Relaxed crystal structures

ZrAl3 (P4/mmm), relaxed in r2SCAN:
{"group": "P4/mmm", "cell": {"a": 3.987, "c": 13.055}, "sites": [["Zr", "2g", 0, 0, 0.1552], ["Zr", "1d", 0.5, 0.5, 0.5], ["Al", "2f", 0, 0.5, 0], ["Al", "2h", 0.5, 0.5, 0.1688], ["Al", "4i", 0, 0.5, 0.3308], ["Al", "1b", 0, 0, 0.5]]}
